Relaxed crystal structures

Sr2FeWO6 (P21/c), relaxed in r2SCAN+U:
{"group": "P2_1/n", "cell": {"a": 5.639, "b": 5.601, "c": 8.023, "beta": 89.68}, "sites": [["Sr", "4e", 0.9975, 0.0228, 0.2506], ["Fe", "2b", 0.5, 0, 0], ["W", "2c", 0, 0.5, 0], ["O", "4e", 0.0552, 0.4921, 0.2358], ["O", "4e", 0.7322, 0.2867, 0.0289], ["O", "4e", 0.2065, 0.2329, 0.9706]]}

Hg2FeWO6 (P-1), relaxed in r2SCAN+U:
{"group": "P-1", "cell": {"a": 5.523, "b": 5.619, "c": 9.523, "alpha": 73.49, "beta": 89.33, "gamma": 60.81}, "sites": [["Hg", "2i", 0.1123, 0.7569, 0.3712], ["Hg", "2i", 0.3817, 0.2258, 0.1261], ["Fe", "1a", 0, 0, 0], ["Fe", "1f", 0.5, 0, 0.5], ["W", "2i", 0.2515, 0.5038, 0.7489], ["O", "2i", 0.1448, 0.2754, 0.3172], ["O", "2i", 0.1874, 0.2455, 0.9168], ["O", "2i", 0.2334, 0.7264, 0.8672], ["O", "2i", 0.2823, 0.2438, 0.6333], ["O", "2i", 0.3162, 0.731, 0.5823], ["O", "2i", 0.3491, 0.7496, 0.1837]]}

Hg2FeWO6 (P-1), relaxed in r2SCAN+U:
{"group": "P-1", "cell": {"a": 5.814, "b": 6.908, "c": 10.102, "alpha": 79.8, "beta": 87.03, "gamma": 97.8}, "sites": [["Hg", "2i", 0.406, 0.4893, 0.6177], ["Hg", "2i", 0.1979, 0.6557, 0.9121], ["Fe", "2i", 0.1826, 0.1561, 0.8926], ["W", "2i", 0.3031, 0.0358, 0.2083], ["O", "2i", 0.8564, 0.1249, -0.0091], ["O", "2i", 0.2153, 0.4379, 0.8081], ["O", "2i", 0.3251, 0.2304, 0.0603], ["O", "2i", 0.0037, 0.9274, 0.255], ["O", "2i", 0.5133, 0.8674, 0.1985], ["O", "2i", 0.3923, 0.1669, 0.3327]]}

Hg2FeWO6 (C2/m), relaxed in r2SCAN+U:
{"group": "C2/m", "cell": {"a": 13.788, "b": 6.278, "c": 11.147, "beta": 94.2}, "sites": [["Hg", "4i", 0.0875, 0, 0.0452], ["Hg", "4f", 0.25, 0.25, 0.5], ["Fe", "4i", 0.3188, 0, 0.2285], ["W", "4i", 0.4366, 0.5, 0.2922], ["O", "4i", 0.2275, 0, 0.1112], ["O", "4i", 0.2926, 0, 0.401], ["O", "8j", 0.3921, 0.2574, 0.2181], ["O", "4i", 0.3916, 0.5, 0.4357], ["O", "4i", 0.5629, 0.5, 0.3028]]}

Hg2FeWO6 (C2/m), relaxed in r2SCAN+U:
{"group": "C2/m", "cell": {"a": 22.892, "b": 6.96, "c": 6.112, "beta": 115.83}, "sites": [["Hg", "4i", 0.0171, 0, 0.8249], ["Hg", "4f", 0.25, 0.25, 0.5], ["Fe", "4i", 0.1518, 0, 0.6803], ["W", "4i", 0.1865, 0.5, 0.865], ["O", "4i", 0.067, 0, 0.6056], ["O", "4i", 0.2004, 0, 0.4756], ["O", "8j", 0.1583, 0.291, 0.6784], ["O", "4i", 0.2739, 0.5, -0.0092], ["O", "4i", 0.164, 0.5, 1.1029]]}

Hg2FeWO6 (C2/m), relaxed in r2SCAN+U:
{"group": "C2/m", "cell": {"a": 14.374, "b": 6.056, "c": 9.432, "beta": 121.75}, "sites": [["Hg", "4i", 0.0572, 0.5, 0.1579], ["Hg", "4i", 0.984, 0, 0.241], ["Fe", "4f", 0.25, 0.25, 0.5], ["W", "4i", 0.2645, 0, 0.1792], ["O", "4i", 0.1382, 0, 0.4222], ["O", "4i", 0.1521, 0.5, 0.4182], ["O", "8j", 0.2405, 0.2334, 0.2696], ["O", "4i", 0.1725, 0, -0.048], ["O", "4i", 0.3997, 0, 0.2281]]}

Ba2FeWO6 (P-6m2), relaxed in r2SCAN+U:
{"group": "P-6m2", "cell": {"a": 5.836, "c": 9.446}, "sites": [["Ba", "1e", "2/3", "1/3", 0], ["Ba", "1d", "1/3", "2/3", 0.5], ["Ba", "2g", 0, 0, 0.2221], ["Fe", "2h", "1/3", "2/3", 0.1346], ["W", "2i", "2/3", "1/3", 0.3679], ["O", "3j", 0.1795, 0.8205, 0], ["O", "3k", 0.8252, 0.1748, 0.5], ["O", "6n", 0.5044, 0.4956, 0.2593]]}

Mg2FeWO6 (R32), relaxed in r2SCAN+U:
{"group": "R32", "cell": {"a": 5.194, "c": 55.529}, "sites": [["Mg", "6c", 0, 0, 0.0971], ["Mg", "6c", 0, 0, 0.1526], ["Mg", "6c", 0, 0, 0.3471], ["Mg", "6c", 0, 0, 0.4013], ["Fe", "6c", 0, 0, 0.0214], ["Fe", "6c", 0, 0, 0.4786], ["W", "6c", 0, 0, 0.2239], ["W", "6c", 0, 0, 0.278], ["O", "9d", 0.3085, 0, 0], ["O", "9e", 0.3071, 0, 0.5], ["O", "18f", 0, 0.6357, 0.4573], ["O", "18f", 0.0032, 0.2888, 0.2492], ["O", "18f", 0.0118, 0.6928, 0.377]]}

Mg2FeWO6 (P1), relaxed in r2SCAN+U:
{"group": "P1", "cell": {"a": 5.154, "b": 5.212, "c": 9.71, "alpha": 90.37, "beta": 104.59, "gamma": 119.56}, "sites": [["Mg", "1a", 0, 0, 0], ["Mg", "1a", 0.2044, 0.1173, 0.3104], ["Mg", "1a", 0.4935, 0.26, 0.737], ["Mg", "1a", 0.7487, 0.8843, 0.599], ["Fe", "1a", 0.0234, 0.5269, 0.5241], ["Fe", "1a", 0.2132, 0.6198, 0.7948], ["W", "1a", 0.5214, 0.7819, 0.2818], ["W", "1a", 0.6965, 0.3583, 0.0444], ["O", "1a", 0.1166, 0.2712, 0.6624], ["O", "1a", 0.1299, 0.7541, 0.163], ["O", "1a", 0.2972, 0.5139, 0.3923], ["O", "1a", 0.3237, 0.0196, 0.9181], ["O", "1a", 0.4237, 0.8767, 0.6642], ["O", "1a", 0.452, 0.3987, 0.1641], ["O", "1a", 0.5944, 0.1049, 0.3976], ["O", "1a", 0.6096, 0.6134, 0.9208], ["O", "1a", 0.7759, 0.0455, 0.1625], ["O", "1a", 0.8165, 0.5712, 0.6685], ["O", "1a", 0.8901, 0.8127, 0.3991], ["O", "1a", 0.9274, 0.3288, 0.9323]]}

Ba2FeWO6 (I4/mmm), relaxed in r2SCAN+U:
{"group": "I4/mmm", "cell": {"a": 5.868, "c": 15.953}, "sites": [["Ba", "4c", 0, 0.5, 0], ["Ba", "4d", 0, 0.5, 0.25], ["Fe", "4e", 0, 0, 0.12], ["W", "4e", 0, 0, 0.3711], ["O", "2a", 0, 0, 0], ["O", "2b", 0, 0, 0.5], ["O", "4e", 0, 0, 0.2526], ["O", "16m", 0.2302, 0.2302, 0.3742]]}
